Relaxed crystal structures

CoPd7Si8 (P-1), relaxed in r2SCAN:
{"group": "P-1", "cell": {"a": 8.203, "b": 8.241, "c": 8.788, "alpha": 115.21, "beta": 114.98, "gamma": 95.46}, "sites": [["Co", "2i", 0.0911, 0.2909, 0.3776], ["Pd", "2i", 0.0355, 0.3395, 0.8732], ["Pd", "2i", 0.1567, 0.9698, 0.1283], ["Pd", "2i", 0.2087, 0.903, 0.6181], ["Pd", "2i", 0.2826, 0.594, 0.3762], ["Pd", "2i", 0.3428, 0.5369, 0.8781], ["Pd", "2i", 0.4032, 0.217, 0.6257], ["Pd", "2i", 0.4699, 0.1607, 0.1305], ["Si", "2i", 0.0129, 0.4461, 0.6168], ["Si", "2i", 0.0629, 1.0059, 0.3747], ["Si", "2i", 0.1841, 0.2646, 0.1363], ["Si", "2i", 0.2245, 0.8097, 0.8641], ["Si", "2i", 0.2595, 0.6893, 0.1265], ["Si", "2i", 0.312, 0.238, 0.8781], ["Si", "2i", 0.4214, 0.5024, 0.6155], ["Si", "2i", 0.4909, 0.0611, 0.3762]]}

Ni7RhGe8 (P-1), relaxed in r2SCAN:
{"group": "P-1", "cell": {"a": 7.974, "b": 7.971, "c": 8.705, "alpha": 114.5, "beta": 114.56, "gamma": 95.34}, "sites": [["Rh", "2i", 0.093, 0.2824, 0.3734], ["Ni", "2i", 0.0381, 0.3469, 0.8778], ["Ni", "2i", 0.1576, 0.9617, 0.1234], ["Ni", "2i", 0.2178, 0.909, 0.6281], ["Ni", "2i", 0.2876, 0.5941, 0.3733], ["Ni", "2i", 0.345, 0.5364, 0.8768], ["Ni", "2i", 0.4098, 0.2133, 0.626], ["Ni", "2i", 0.4635, 0.1572, 0.1238], ["Ge", "2i", 0.0086, 0.4254, 0.6291], ["Ge", "2i", 0.0761, 0.9826, 0.3745], ["Ge", "2i", 0.1779, 0.2566, 0.1206], ["Ge", "2i", 0.2473, 0.8253, 0.8803], ["Ge", "2i", 0.2585, 0.677, 0.1253], ["Ge", "2i", 0.3255, 0.2419, 0.8737], ["Ge", "2i", 0.4291, 0.5102, 0.6276], ["Ge", "2i", 0.4911, 0.0755, 0.3747]]}

Ni7RhSi8 (P-1), relaxed in r2SCAN:
{"group": "P-1", "cell": {"a": 7.7, "b": 7.695, "c": 8.405, "alpha": 114.55, "beta": 114.57, "gamma": 95.29}, "sites": [["Rh", "2i", 0.0933, 0.2814, 0.3706], ["Ni", "2i", 0.0376, 0.3483, 0.8771], ["Ni", "2i", 0.154, 0.9587, 0.1191], ["Ni", "2i", 0.2185, 0.9075, 0.627], ["Ni", "2i", 0.2877, 0.5981, 0.3741], ["Ni", "2i", 0.3486, 0.5359, 0.8777], ["Ni", "2i", 0.4087, 0.2136, 0.6281], ["Ni", "2i", 0.4639, 0.1548, 0.1245], ["Si", "2i", 0.0135, 0.4311, 0.6295], ["Si", "2i", 0.0683, 0.9801, 0.3737], ["Si", "2i", 0.1868, 0.2609, 0.1215], ["Si", "2i", 0.246, 0.8167, 0.8803], ["Si", "2i", 0.2611, 0.6833, 0.1247], ["Si", "2i", 0.3179, 0.2384, 0.8743], ["Si", "2i", 0.4347, 0.5122, 0.6263], ["Si", "2i", 0.4859, 0.0673, 0.3738]]}

CoNi7Ge8 (P-1), relaxed in r2SCAN:
{"group": "P-1", "cell": {"a": 7.885, "b": 7.891, "c": 8.649, "alpha": 114.41, "beta": 114.39, "gamma": 95.39}, "sites": [["Co", "2i", 0.0923, 0.2859, 0.3737], ["Ni", "2i", 0.037, 0.3429, 0.873], ["Ni", "2i", 0.1565, 0.9641, 0.1248], ["Ni", "2i", 0.2118, 0.9054, 0.6222], ["Ni", "2i", 0.2853, 0.5942, 0.3752], ["Ni", "2i", 0.3451, 0.5372, 0.8775], ["Ni", "2i", 0.4073, 0.2143, 0.6261], ["Ni", "2i", 0.4653, 0.158, 0.1262], ["Ge", "2i", 0.0113, 0.4289, 0.623], ["Ge", "2i", 0.0753, 0.9946, 0.3748], ["Ge", "2i", 0.1751, 0.2609, 0.1276], ["Ge", "2i", 0.2381, 0.8249, 0.8733], ["Ge", "2i", 0.2581, 0.6757, 0.1253], ["Ge", "2i", 0.3244, 0.2399, 0.8749], ["Ge", "2i", 0.4201, 0.5066, 0.6222], ["Ge", "2i", 0.4911, 0.075, 0.3752]]}
